Relaxed structures from a DFT study of these cases:
- Ge2H6 adsorbed on dried amorphous SiO2, with strained, exposed Si and 1.4 free OH per nm²
- the reaction Ge2H6 → GeH2(GeH3)* + H* (opening one of the surface's Si-O bonds) on dried amorphous SiO2, with strained, exposed Si and 1.4 free OH per nm²
- the reaction Ge2H6 → GeH3* + GeH3* (opening one of the surface's Si-O bonds) on dried amorphous SiO2, with strained, exposed Si and 1.4 free OH per nm²
- the reaction Ge2H6 → Ge2H5* + H* (with the H going to the surface's O, opening one of the surface's Si-O bonds) on dried amorphous SiO2, with strained, exposed Si and 1.4 free OH per nm²
- the reaction O-H* + Ge2H6 → O-GeH2(GeH3)* + H2 on dried amorphous SiO2, with strained, exposed Si and 1.4 free OH per nm²
- the reaction O-H* + Ge2H6 → O-GeH3* + GeH4 on dried amorphous SiO2, with strained, exposed Si and 1.4 free OH per nm²

They can include metastable forms and reference structures, such as a clean host or a free molecule. Learned potentials proposed many of the starting structures, and made any amorphous part.

A slab (H8O58Si29), relaxed in r2SCAN+rVV10 with the first 34 atoms held:
95
Lattice="12.0481 0 0 -0.1842 12.0409 0 0 0 30" pbc="T T F"
H 6.495 8.504 6
H 1.397 2.37 6.221
H 5.891 4.253 6.189
H 11.44 11.547 6.236
O 0.269 11.59 6.618
O 0.771 2.226 6.933
O 8.161 3.645 7.092
H 10.634 4.226 7.212
Si 6.606 3.958 7.436
Si 6.571 8.685 7.449
Si 0.771 0.764 7.654
O 7.192 10.182 7.744
H 2.94 4.14 7.884
Si 9.444 3.98 8.027
O 5.941 2.668 8.148
O 7.549 7.546 8.092
O 5.076 8.57 8.086
O 2.237 0.405 8.21
O 6.488 5.182 8.481
O 9.145 0.083 8.704
O 11.695 0.874 8.784
O 9.067 5.368 8.81
O 3.884 10.753 8.875
O 9.703 2.679 8.951
Si 7.654 6.183 8.968
Si 7.948 10.878 9
Si 3.326 0.06 9.346
Si 10.2 1.178 9.301
Si 4.285 9.267 9.312
O 8.806 9.659 9.647
O 2.968 8.441 9.835
O 6.863 11.426 10.101
O 5.329 9.28 10.562
O 2.308 11.819 10.685
Si 2.977 4.293 9.356
O 3.064 5.886 9.526
Si 5.341 2.506 9.635
O 4.484 1.142 9.652
O 4.334 3.698 10.005
O 1.745 3.64 10.209
O 6.593 2.647 10.647
O 7.393 6.404 10.552
Si 2.864 7.042 10.606
O 10.465 1.076 10.869
O 1.408 6.806 11.283
Si 9.111 9.527 11.276
O 9.172 3.244 11.543
O 4.099 7.122 11.667
O 10.526 10.166 11.727
Si 7.071 11.623 11.681
Si 7.736 2.518 11.758
Si 1.37 3.321 11.768
O 9.016 7.996 11.784
O 8.115 0.939 11.855
Si 10.458 2.295 11.924
O 11.811 3.157 11.881
Si 7.742 7.005 12.013
Si 5.054 8.419 11.955
O 7.955 10.338 12.084
Si 2.031 0.293 12.163
O 2.094 1.932 12.23
O 6.459 7.871 12.525
O 0.317 11.907 12.5
O 5.794 11.923 12.645
O 1.784 4.629 12.679
Si 1.207 6.167 12.764
O 4.318 9.386 13.012
Si 11.338 10.757 13.011
O 8.072 5.893 13.143
O 7.22 2.971 13.193
O 10.213 1.583 13.332
O 2.829 11.637 13.254
O 11.745 6.12 13.354
O 0.222 9.547 13.558
O 1.948 7.298 13.699
Si 3.615 10.437 14.022
O 10.259 11.322 14.146
Si 9.334 0.518 14.231
Si 6.264 0.079 14.279
O 7.697 11.707 14.318
Si 1.205 8.579 14.418
Si 7.54 2.647 14.754
Si 8.262 5.687 14.764
O 2.474 9.559 14.867
O 4.859 11.168 14.865
O 6.259 1.574 14.988
Si 11.404 6.349 14.952
O 9.798 6.164 15.099
O 8.819 1.739 15.244
O 7.847 4.17 15.277
O 0.104 7.782 15.38
H 7.308 7.573 15.493
O 7.235 6.623 15.594
O 0 5.18 15.872
H 0.844 5.354 16.291

A slab (GeH10O58Si29), relaxed in r2SCAN+rVV10 with the first 34 atoms held:
98
Lattice="12.0481 0 0 -0.1842 12.0409 0 0 0 30" pbc="T T F"
H 6.495 8.504 6
H 1.397 2.37 6.221
H 5.891 4.253 6.189
H 11.44 11.547 6.236
O 0.269 11.59 6.618
O 0.771 2.226 6.933
O 8.161 3.645 7.092
H 10.634 4.226 7.212
Si 6.606 3.958 7.436
Si 6.571 8.685 7.449
Si 0.771 0.764 7.654
O 7.192 10.182 7.744
H 2.94 4.14 7.884
Si 9.444 3.98 8.027
O 5.941 2.668 8.148
O 7.549 7.546 8.092
O 5.076 8.57 8.086
O 2.237 0.405 8.21
O 6.488 5.182 8.481
O 9.145 0.083 8.704
O 11.695 0.874 8.784
O 9.067 5.368 8.81
O 3.884 10.753 8.875
O 9.703 2.679 8.951
Si 7.654 6.183 8.968
Si 7.948 10.878 9
Si 3.326 0.06 9.346
Si 10.2 1.178 9.301
Si 4.285 9.267 9.312
O 8.806 9.659 9.647
O 2.968 8.441 9.835
O 6.863 11.426 10.101
O 5.329 9.28 10.562
O 2.308 11.819 10.685
Si 2.979 4.293 9.356
O 3.067 5.885 9.525
Si 5.342 2.505 9.635
O 4.484 1.142 9.652
O 4.337 3.698 10.006
O 1.747 3.638 10.207
O 6.595 2.639 10.645
O 7.393 6.402 10.553
Si 2.865 7.041 10.605
O 10.46 1.072 10.869
O 1.407 6.807 11.276
Si 9.111 9.525 11.275
O 9.17 3.24 11.546
O 4.099 7.121 11.666
O 10.526 10.165 11.722
Si 7.069 11.62 11.683
Si 7.733 2.515 11.761
Si 1.368 3.319 11.764
O 9.016 7.994 11.784
O 8.112 0.935 11.869
Si 10.456 2.292 11.924
O 11.81 3.153 11.874
Si 7.742 7.004 12.014
Si 5.053 8.418 11.955
O 7.955 10.336 12.084
Si 2.029 0.292 12.162
O 2.093 1.932 12.232
O 6.458 7.869 12.525
O 0.312 11.91 12.496
O 5.79 11.916 12.645
O 1.775 4.629 12.675
Si 1.195 6.168 12.755
O 4.314 9.383 13.012
Si 11.336 10.756 13.006
O 8.074 5.894 13.146
O 7.211 2.975 13.192
O 10.217 1.581 13.334
O 11.729 6.128 13.332
O 2.823 11.633 13.255
O 0.226 9.55 13.55
O 1.939 7.289 13.7
Si 3.607 10.431 14.022
O 10.252 11.318 14.139
Si 9.328 0.514 14.224
Si 6.259 0.074 14.279
O 7.691 11.701 14.322
Si 1.194 8.573 14.417
Si 7.533 2.646 14.752
Si 8.265 5.684 14.767
Si 11.409 6.332 14.941
O 2.468 9.551 14.866
O 4.852 11.164 14.865
O 6.252 1.571 14.984
O 9.799 6.158 15.108
O 8.813 1.736 15.237
O 7.844 4.166 15.278
O 0.08 7.785 15.365
H 7.301 7.567 15.488
H 2.536 4.271 15.593
O 7.234 6.617 15.596
O 0.049 5.178 15.815
Ge 1.633 4.954 16.608
H 2.159 6.325 17.009
H 1.34 4.074 17.81

A slab (GeH10O58Si29), relaxed in r2SCAN+rVV10 with the first 34 atoms held:
98
Lattice="12.0481 0 0 -0.1842 12.0409 0 0 0 30" pbc="T T F"
H 6.495 8.504 6
H 1.397 2.37 6.221
H 5.891 4.253 6.189
H 11.44 11.547 6.236
O 0.269 11.59 6.618
O 0.771 2.226 6.933
O 8.161 3.645 7.092
H 10.634 4.226 7.212
Si 6.606 3.958 7.436
Si 6.571 8.685 7.449
Si 0.771 0.764 7.654
O 7.192 10.182 7.744
H 2.94 4.14 7.884
Si 9.444 3.98 8.027
O 5.941 2.668 8.148
O 7.549 7.546 8.092
O 5.076 8.57 8.086
O 2.237 0.405 8.21
O 6.488 5.182 8.481
O 9.145 0.083 8.704
O 11.695 0.874 8.784
O 9.067 5.368 8.81
O 3.884 10.753 8.875
O 9.703 2.679 8.951
Si 7.654 6.183 8.968
Si 7.948 10.878 9
Si 3.326 0.06 9.346
Si 10.2 1.178 9.301
Si 4.285 9.267 9.312
O 8.806 9.659 9.647
O 2.968 8.441 9.835
O 6.863 11.426 10.101
O 5.329 9.28 10.562
O 2.308 11.819 10.685
Si 2.978 4.296 9.356
O 3.073 5.888 9.521
Si 5.34 2.506 9.635
O 4.485 1.141 9.652
O 4.333 3.697 10.005
O 1.744 3.647 10.21
O 6.592 2.647 10.648
O 7.397 6.403 10.554
Si 2.866 7.041 10.606
O 10.465 1.076 10.868
O 1.413 6.794 11.28
Si 9.112 9.53 11.276
O 9.172 3.246 11.539
O 4.102 7.123 11.666
O 10.526 10.173 11.723
Si 7.069 11.624 11.681
Si 7.736 2.519 11.757
Si 1.373 3.325 11.77
O 9.018 7.999 11.785
O 8.114 0.939 11.856
Si 10.458 2.298 11.92
O 11.814 3.155 11.886
Si 7.746 7.007 12.014
Si 5.054 8.42 11.956
O 7.956 10.34 12.085
Si 2.032 0.297 12.161
O 2.1 1.936 12.229
O 6.46 7.87 12.526
O 0.312 11.924 12.496
O 5.792 11.926 12.644
O 1.786 4.627 12.687
Si 1.21 6.168 12.768
O 4.319 9.389 13.013
Si 11.341 10.764 13.005
O 8.083 5.9 13.148
O 7.225 2.973 13.194
O 10.204 1.588 13.329
O 11.744 6.118 13.347
O 2.826 11.638 13.254
O 0.236 9.565 13.545
O 1.945 7.311 13.69
Si 3.609 10.436 14.023
O 10.259 11.326 14.142
Si 9.329 0.514 14.223
Si 6.26 0.079 14.278
O 7.693 11.706 14.317
Si 1.199 8.583 14.416
Si 7.541 2.646 14.755
Si 8.274 5.687 14.768
O 2.471 9.563 14.869
O 4.855 11.171 14.865
O 6.26 1.575 14.987
Si 11.427 6.344 14.953
H 11.973 2.696 15.138
O 9.814 6.136 15.117
O 8.822 1.734 15.246
O 7.862 4.164 15.28
O 0.075 7.804 15.356
H 7.274 7.565 15.46
O 7.247 6.617 15.601
O 0.146 5.259 15.848
Ge 11.871 3.584 16.372
H 10.483 3.557 16.989
H 0.921 3.288 17.378

A slab (H8O58Si29), relaxed in r2SCAN+rVV10 with the first 34 atoms held:
95
Lattice="12.0481 0 0 -0.1842 12.0409 0 0 0 30" pbc="T T F"
H 6.495 8.504 6
H 1.397 2.37 6.221
H 5.891 4.253 6.189
H 11.44 11.547 6.236
O 0.269 11.59 6.618
O 0.771 2.226 6.933
O 8.161 3.645 7.092
H 10.634 4.226 7.212
Si 6.606 3.958 7.436
Si 6.571 8.685 7.449
Si 0.771 0.764 7.654
O 7.192 10.182 7.744
H 2.94 4.14 7.884
Si 9.444 3.98 8.027
O 5.941 2.668 8.148
O 7.549 7.546 8.092
O 5.076 8.57 8.086
O 2.237 0.405 8.21
O 6.488 5.182 8.481
O 9.145 0.083 8.704
O 11.695 0.874 8.784
O 9.067 5.368 8.81
O 3.884 10.753 8.875
O 9.703 2.679 8.951
Si 7.654 6.183 8.968
Si 7.948 10.878 9
Si 3.326 0.06 9.346
Si 10.2 1.178 9.301
Si 4.285 9.267 9.312
O 8.806 9.659 9.647
O 2.968 8.441 9.835
O 6.863 11.426 10.101
O 5.329 9.28 10.562
O 2.308 11.819 10.685
Si 2.981 4.294 9.355
O 3.07 5.887 9.523
Si 5.342 2.505 9.635
O 4.484 1.142 9.652
O 4.337 3.698 10.006
O 1.749 3.64 10.206
O 6.596 2.638 10.645
O 7.392 6.404 10.552
Si 2.863 7.041 10.606
O 10.462 1.075 10.87
O 1.409 6.796 11.28
Si 9.112 9.526 11.276
O 9.172 3.243 11.544
O 4.099 7.122 11.666
O 10.528 10.164 11.724
Si 7.07 11.622 11.682
Si 7.736 2.517 11.759
Si 1.374 3.322 11.765
O 9.015 7.996 11.784
O 8.117 0.937 11.869
Si 10.46 2.297 11.922
O 11.814 3.158 11.878
Si 7.739 7.008 12.011
Si 5.051 8.42 11.956
O 7.957 10.338 12.085
Si 2.03 0.293 12.162
O 2.095 1.932 12.229
O 6.457 7.873 12.525
O 0.313 11.912 12.497
O 5.792 11.922 12.643
O 1.787 4.626 12.679
Si 1.21 6.165 12.767
O 4.314 9.388 13.012
Si 11.338 10.758 13.008
O 8.069 5.896 13.143
O 7.215 2.977 13.19
O 10.222 1.593 13.337
O 2.825 11.636 13.255
O 11.745 6.11 13.353
O 0.222 9.555 13.562
O 1.944 7.308 13.688
Si 3.608 10.434 14.024
O 10.251 11.326 14.137
Si 9.328 0.52 14.22
Si 6.258 0.078 14.277
O 7.692 11.709 14.32
Si 1.2 8.577 14.42
Si 7.53 2.649 14.75
Si 8.254 5.69 14.762
O 2.469 9.559 14.869
O 4.855 11.168 14.864
O 6.253 1.575 14.983
Si 11.406 6.349 14.95
O 9.795 6.146 15.104
O 8.816 1.745 15.236
O 7.845 4.169 15.277
O 0.088 7.782 15.366
H 7.297 7.575 15.496
O 7.231 6.624 15.595
O 0.102 5.254 15.886
H 11.722 4.404 16.006

A slab (Ge2H12O58Si29), relaxed in r2SCAN+rVV10 with the first 34 atoms held:
101
Lattice="12.0481 0 0 -0.1842 12.0409 0 0 0 30" pbc="T T F"
H 6.495 8.504 6
H 1.397 2.37 6.221
H 5.891 4.253 6.189
H 11.44 11.547 6.236
O 0.269 11.59 6.618
O 0.771 2.226 6.933
O 8.161 3.645 7.092
H 10.634 4.226 7.212
Si 6.606 3.958 7.436
Si 6.571 8.685 7.449
Si 0.771 0.764 7.654
O 7.192 10.182 7.744
H 2.94 4.14 7.884
Si 9.444 3.98 8.027
O 5.941 2.668 8.148
O 7.549 7.546 8.092
O 5.076 8.57 8.086
O 2.237 0.405 8.21
O 6.488 5.182 8.481
O 9.145 0.083 8.704
O 11.695 0.874 8.784
O 9.067 5.368 8.81
O 3.884 10.753 8.875
O 9.703 2.679 8.951
Si 7.654 6.183 8.968
Si 7.948 10.878 9
Si 3.326 0.06 9.346
Si 10.2 1.178 9.301
Si 4.285 9.267 9.312
O 8.806 9.659 9.647
O 2.968 8.441 9.835
O 6.863 11.426 10.101
O 5.329 9.28 10.562
O 2.308 11.819 10.685
Si 2.98 4.293 9.354
O 3.07 5.885 9.52
Si 5.341 2.505 9.634
O 4.483 1.142 9.652
O 4.336 3.698 10.007
O 1.746 3.636 10.2
O 6.594 2.64 10.645
O 7.393 6.402 10.554
Si 2.861 7.04 10.601
O 10.463 1.076 10.87
O 1.402 6.796 11.268
Si 9.107 9.523 11.278
O 9.169 3.245 11.542
O 4.091 7.12 11.667
O 10.524 10.162 11.727
Si 7.07 11.621 11.682
Si 7.734 2.516 11.759
Si 1.37 3.32 11.759
O 9.009 7.993 11.786
O 8.116 0.937 11.865
Si 10.457 2.299 11.921
O 11.811 3.16 11.875
Si 7.735 7.003 12.02
Si 5.047 8.419 11.952
O 7.952 10.336 12.084
Si 2.027 0.292 12.162
O 2.092 1.933 12.229
O 6.443 7.859 12.526
O 0.31 11.91 12.493
O 5.791 11.92 12.642
O 1.787 4.628 12.668
Si 1.208 6.167 12.754
O 4.301 9.392 12.997
Si 11.333 10.759 13.009
O 8.063 5.886 13.148
O 7.211 2.974 13.189
O 10.218 1.599 13.338
O 11.748 6.111 13.345
O 2.818 11.638 13.259
O 0.22 9.557 13.565
H 4.682 4.831 13.712
O 1.948 7.311 13.674
Si 3.607 10.434 14.022
O 10.254 11.334 14.138
Si 9.327 0.525 14.222
Si 6.26 0.073 14.276
O 7.694 11.714 14.315
Si 1.199 8.576 14.414
Si 7.523 2.651 14.752
Si 8.263 5.708 14.773
Si 11.419 6.335 14.947
O 2.471 9.553 14.869
O 4.852 11.167 14.862
O 6.251 1.569 14.983
O 9.821 6.09 15.107
O 8.814 1.752 15.238
Ge 4.399 5.028 15.196
O 7.817 4.177 15.279
H 2.915 5.241 15.438
O 0.099 7.77 15.364
H 5.228 8.259 15.408
O 7.372 6.756 15.582
O 0.141 5.245 15.872
H 4.847 3.789 15.962
H 11.763 4.394 15.991
Ge 5.639 6.922 16.015
H 5.641 7.027 17.539
